Relaxed structures: Cmcm TlI(010) on Pnma BaI2(001)

4 cells of TlI(010) on 2 of BaI2(001), with [20-1] along [1-10]; the film is strained by +0.3% and −2.2% in the plane and +0.6% along its normal. The learned potential PET-MAD placed the film on the substrate, for up to three pairs of terminations. DFT then relaxed up to 6 Å on each side of the interface, with the rest of the substrate held and the rest of the film rigid, and the same atoms of each slab alone.

The interface (16 Ba, 56 I and 24 Tl atoms), relaxed in r2SCAN+rVV10:
96
Lattice="5.2851 8.8954 0 -5.2851 8.8954 0 0 0 53.76" pbc="T T F"
I -1.33 8.767 7.294
I 3.955 8.767 7.294
I 1.316 3.152 8.102
I 1.316 12.047 8.102
Ba -3.974 6.72 8.152
Ba 1.312 6.72 8.152
I -1.331 5.596 9.959
I -1.331 14.492 9.959
Ba -1.334 11.037 10.255
Ba 3.952 11.037 10.255
I -3.967 8.65 11
I 1.318 8.65 11
I 1.321 4.21 12.694
I 1.321 13.105 12.694
Ba -1.321 6.655 13.21
Ba -1.321 15.551 13.21
I -1.321 10.17 13.742
I 3.964 10.17 13.742
I -3.964 7.62 15.238
I 1.321 7.62 15.238
Ba 1.321 2.24 15.771
Ba 1.321 11.135 15.771
I -1.321 4.686 16.287
I -1.321 13.581 16.287
I -1.321 9.133 18.041
I 3.964 9.133 18.041
Ba -3.964 6.688 18.558
Ba 1.321 6.688 18.558
I 1.321 3.173 19.09
I 1.321 12.068 19.09
I -1.321 5.723 20.586
I -1.321 14.618 20.586
Ba -1.321 11.103 21.119
Ba 3.964 11.103 21.119
I -3.964 8.657 21.635
I 1.321 8.657 21.635
I 1.3 4.23 23.322
I 1.311 13.104 23.321
Ba -1.375 6.696 23.946
Ba -1.317 15.53 23.993
I -1.357 10.117 24.424
I 3.984 10.082 24.386
I 1.294 7.582 26.115
Ba 1.277 2.365 26.338
I -3.994 7.692 26.259
Ba 1.362 11.102 26.289
I -1.385 4.528 26.719
I -1.289 13.348 26.809
Tl 2.169 6.48 29.371
I 2.776 9.97 29.439
Tl -4.394 8.492 29.692
Tl -0.634 11.089 29.81
I 1.391 3.09 29.9
Tl -1.861 4.477 30.047
I -1.107 7.739 30.111
I 0.149 14.287 30.401
I 2.065 6.526 32.93
Tl 2.75 9.831 33.015
I -0.552 11.02 33.046
I -4.521 8.797 33.06
I -1.881 4.294 33.34
Tl 1.428 3.225 33.495
Tl -1.191 7.667 33.468
Tl 0.054 14.386 33.656
Tl 0.096 5.442 36.197
Tl 4.06 7.666 36.197
Tl -2.547 9.89 36.197
Tl 1.417 12.114 36.197
I -0.566 2.106 36.625
I -3.209 6.554 36.625
I 0.755 8.777 36.625
I -1.887 13.225 36.625
I 0.096 5.441 39.532
I 4.06 7.665 39.532
I -2.547 9.889 39.532
I 1.417 12.112 39.532
Tl -0.562 2.107 39.961
Tl -3.204 6.554 39.961
Tl 0.76 8.778 39.961
Tl -1.883 13.226 39.961
Tl -1.889 4.336 42.701
Tl 2.075 6.56 42.701
Tl -4.532 8.783 42.701
Tl -0.568 11.007 42.701
I 1.417 3.223 43.106
I -1.226 7.671 43.106
I 2.738 9.895 43.106
I 0.096 14.342 43.106
I -1.885 4.332 46.029
I 2.079 6.556 46.029
I -4.528 8.78 46.029
I -0.564 11.004 46.029
Tl 1.425 3.219 46.413
Tl -1.218 7.667 46.413
Tl 2.746 9.891 46.413
Tl 0.103 14.338 46.413

The strained slab of Cmcm TlI(010) alone (24 I and 24 Tl atoms), relaxed in r2SCAN+rVV10:
48
Lattice="5.2851 8.8954 0 -5.2851 8.8954 0 0 0 30.24" pbc="T T F"
Tl -1.887 4.343 6.79
Tl 2.081 6.566 6.792
Tl -4.527 8.79 6.791
Tl -0.562 11.014 6.788
I 1.415 3.233 7.173
I -1.229 7.68 7.175
I 2.732 9.905 7.176
I 0.089 14.351 7.178
I -1.898 4.343 10.097
I 2.071 6.566 10.1
I -4.539 8.791 10.099
I -0.571 11.014 10.097
Tl 1.409 3.233 10.501
Tl -1.233 7.679 10.503
Tl 2.732 9.903 10.504
Tl 0.091 14.35 10.505
Tl 0.089 5.445 13.236
Tl 4.053 7.669 13.236
Tl -2.554 9.893 13.236
Tl 1.41 12.117 13.236
I -0.573 2.108 13.664
I -3.216 6.556 13.664
I 0.748 8.78 13.664
I -1.894 13.228 13.664
I 0.089 5.443 16.572
I 4.053 7.667 16.572
I -2.554 9.891 16.572
I 1.41 12.115 16.572
Tl -0.569 2.109 17
Tl -3.211 6.557 17
Tl 0.753 8.781 17
Tl -1.89 13.229 17
Tl -1.896 4.338 19.74
Tl 2.068 6.562 19.74
Tl -4.538 8.786 19.74
Tl -0.574 11.01 19.74
I 1.41 3.226 20.146
I -1.233 7.673 20.146
I 2.731 9.897 20.146
I 0.089 14.345 20.146
I -1.892 4.335 23.068
I 2.072 6.559 23.068
I -4.534 8.783 23.068
I -0.57 11.007 23.068
Tl 1.418 3.222 23.452
Tl -1.225 7.669 23.452
Tl 2.739 9.893 23.452
Tl 0.097 14.341 23.452
